Relaxed structures: Pm-3m TbHg(100) on Pnma NiSi(001)

6 cells of TbHg(100) on 5 of NiSi(001), with [012] along [120]; the film is strained by +3.1% and +0.7% in the plane and −2.2% along its normal. The learned potential PET-MAD placed the film on the substrate, for up to three pairs of terminations. DFT then relaxed up to 6 Å on each side of the interface, with the rest of the substrate held and the rest of the film rigid, and the same atoms of each slab alone.

The interface (24 Hg, 50 Ni, 50 Si and 24 Tb atoms), relaxed in r2SCAN+rVV10:
148
Lattice="-6.657 5.109 0 -3.3285 -10.218 0 0 0 40.32" pbc="T T F"
Si -4.159 -9.282 6.734
Si -7.488 -4.173 6.734
Si -4.159 -4.173 6.734
Si -7.488 0.936 6.734
Si -4.159 0.936 6.734
Ni -5.825 -7.796 7.151
Ni -9.154 -2.687 7.151
Ni -5.825 -2.687 7.151
Ni -2.497 -2.687 7.151
Ni -5.825 2.421 7.151
Ni -9.153 -5.196 7.813
Ni -5.824 -5.196 7.813
Ni -2.496 -5.196 7.813
Ni -5.824 -0.087 7.813
Ni -2.496 -0.087 7.813
Si -7.489 -6.755 8.289
Si -4.161 -6.755 8.289
Si -7.489 -1.646 8.289
Si -4.161 -1.646 8.289
Si -0.832 -1.646 8.289
Si -9.153 -3.497 9.306
Si -5.825 -3.497 9.306
Si -2.496 -3.497 9.306
Si -5.825 1.612 9.306
Si -2.496 1.612 9.306
Ni -7.49 -5.085 9.861
Ni -4.161 -5.085 9.861
Ni -7.49 0.024 9.861
Ni -4.161 0.024 9.861
Ni -0.833 0.024 9.861
Ni -4.161 -7.619 10.521
Ni -7.489 -2.51 10.521
Ni -4.161 -2.51 10.521
Ni -0.832 -2.51 10.521
Ni -4.161 2.599 10.521
Si -5.824 -6.025 11.118
Si -2.496 -6.025 11.118
Si -5.824 -0.916 11.118
Si -2.496 -0.916 11.118
Si -5.824 4.193 11.118
Si -4.161 -9.304 12.033
Si -7.489 -4.195 12.033
Si -4.161 -4.195 12.033
Si -7.489 0.914 12.033
Si -4.161 0.914 12.033
Ni -5.825 -7.705 12.621
Ni -9.153 -2.595 12.621
Ni -5.825 -2.595 12.621
Ni -2.496 -2.595 12.621
Ni -5.825 2.513 12.621
Ni -9.153 -5.15 13.304
Ni -5.825 -5.15 13.304
Ni -2.496 -5.15 13.304
Ni -5.825 -0.041 13.304
Ni -2.496 -0.041 13.304
Si -7.489 -6.749 13.892
Si -4.161 -6.749 13.892
Si -7.489 -1.64 13.892
Si -4.161 -1.64 13.892
Si -0.832 -1.64 13.892
Si -5.826 -3.473 14.795
Si -2.484 -3.453 14.815
Si -5.805 1.629 14.827
Si -2.503 1.627 14.809
Si -9.158 -3.491 14.859
Ni -4.18 -5.063 15.313
Ni -7.476 -5.091 15.445
Ni -7.507 0.058 15.396
Ni -4.106 0.031 15.455
Ni -0.83 0.009 15.451
Ni -7.445 -2.541 16.041
Ni -4.222 -7.651 16.081
Ni -4.167 -2.459 16.051
Ni -7.452 2.584 16.116
Ni -4.16 2.569 16.095
Si -2.524 -6.08 16.583
Si -5.855 -0.877 16.652
Si -5.818 -6.066 16.751
Si -2.446 -0.949 16.785
Si -5.79 4.161 16.751
Si -4.159 -4.171 17.405
Si -4.252 -9.2 17.719
Si -7.417 -4.213 17.735
Si -4.132 0.845 17.699
Si -7.54 0.968 17.703
Ni -9.129 -2.696 17.998
Ni -5.845 -2.577 18.112
Ni -6.073 -7.705 18.336
Ni -2.578 -2.64 18.296
Ni -5.558 2.549 18.382
Ni -2.705 -5.249 18.689
Ni -9.212 -5.126 18.846
Ni -5.532 -5.094 18.838
Ni -5.925 -0.086 18.806
Ni -2.366 -0.11 18.988
Si -7.682 -1.552 19.201
Si -0.765 -1.774 19.385
Si -4.291 -1.447 19.42
Si -7.265 -6.193 19.733
Si -3.902 -3.959 20.064
Tb -4.073 -7.21 20.283
Tb -4.196 1.296 20.766
Tb -7.698 0.655 20.921
Tb -6.523 -3.361 20.983
Tb -9.499 -5.456 21.494
Tb -2.72 -1.744 21.603
Hg -6.688 -6.251 22.648
Hg -3.72 -4.55 22.825
Hg -8.806 -2.582 22.926
Hg -1.918 1.055 22.896
Hg -5.408 -0.849 23.012
Hg -6.892 2.416 23.313
Tb -6.157 -3.515 24.64
Tb -4.53 -6.809 24.749
Tb -7.895 -0.142 24.71
Tb -4.388 1.616 24.698
Tb -9.445 -5.131 24.81
Tb -2.844 -1.802 24.871
Hg -6.983 -6.033 26.54
Hg -3.655 -4.33 26.54
Hg -8.647 -2.627 26.54
Hg -5.319 -0.924 26.54
Hg -1.99 0.779 26.54
Hg -6.983 2.482 26.54
Tb -4.487 -6.885 28.347
Tb -9.479 -5.182 28.347
Tb -6.151 -3.479 28.347
Tb -2.822 -1.776 28.347
Tb -7.815 -0.073 28.347
Tb -4.487 1.63 28.347
Hg -6.983 -6.026 30.13
Hg -3.655 -4.323 30.13
Hg -8.648 -2.62 30.13
Hg -5.319 -0.917 30.13
Hg -1.991 0.786 30.13
Hg -6.983 2.489 30.13
Tb -4.489 -6.893 31.987
Tb -9.482 -5.19 31.987
Tb -6.154 -3.487 31.987
Tb -2.825 -1.784 31.987
Tb -7.818 -0.081 31.987
Tb -4.489 1.622 31.987
Hg -6.989 -6.044 33.574
Hg -3.66 -4.341 33.574
Hg -8.653 -2.638 33.574
Hg -5.325 -0.935 33.574
Hg -1.996 0.768 33.574
Hg -6.989 2.471 33.574

The strained slab of Pm-3m TbHg(100) alone (24 Hg and 24 Tb atoms), relaxed in r2SCAN+rVV10:
48
Lattice="-6.657 5.109 0 -3.3285 -10.218 0 0 0 25.6" pbc="T T F"
Tb -4.496 -6.889 6.724
Tb -9.489 -5.186 6.724
Tb -6.161 -3.483 6.724
Tb -2.832 -1.78 6.724
Tb -7.825 -0.077 6.724
Tb -4.496 1.626 6.724
Hg -6.993 -6.038 8.17
Hg -3.664 -4.335 8.17
Hg -8.657 -2.632 8.17
Hg -5.329 -0.929 8.17
Hg -2 0.774 8.17
Hg -6.993 2.477 8.17
Tb -4.497 -6.891 10.169
Tb -9.49 -5.188 10.169
Tb -6.161 -3.485 10.169
Tb -2.833 -1.782 10.169
Tb -7.825 -0.079 10.169
Tb -4.497 1.624 10.169
Hg -6.994 -6.041 11.936
Hg -3.665 -4.338 11.936
Hg -8.658 -2.635 11.936
Hg -5.33 -0.932 11.936
Hg -2.001 0.771 11.936
Hg -6.994 2.474 11.936
Tb -4.497 -6.892 13.743
Tb -9.49 -5.189 13.743
Tb -6.162 -3.486 13.743
Tb -2.833 -1.783 13.743
Tb -7.826 -0.08 13.743
Tb -4.497 1.623 13.743
Hg -6.994 -6.033 15.526
Hg -3.666 -4.33 15.526
Hg -8.658 -2.627 15.526
Hg -5.33 -0.924 15.526
Hg -2.001 0.779 15.526
Hg -6.994 2.482 15.526
Tb -4.5 -6.9 17.383
Tb -9.493 -5.197 17.383
Tb -6.164 -3.494 17.383
Tb -2.836 -1.791 17.383
Tb -7.828 -0.088 17.383
Tb -4.5 1.615 17.383
Hg -7 -6.051 18.97
Hg -3.671 -4.348 18.97
Hg -8.664 -2.645 18.97
Hg -5.335 -0.942 18.97
Hg -2.007 0.761 18.97
Hg -7 2.464 18.97
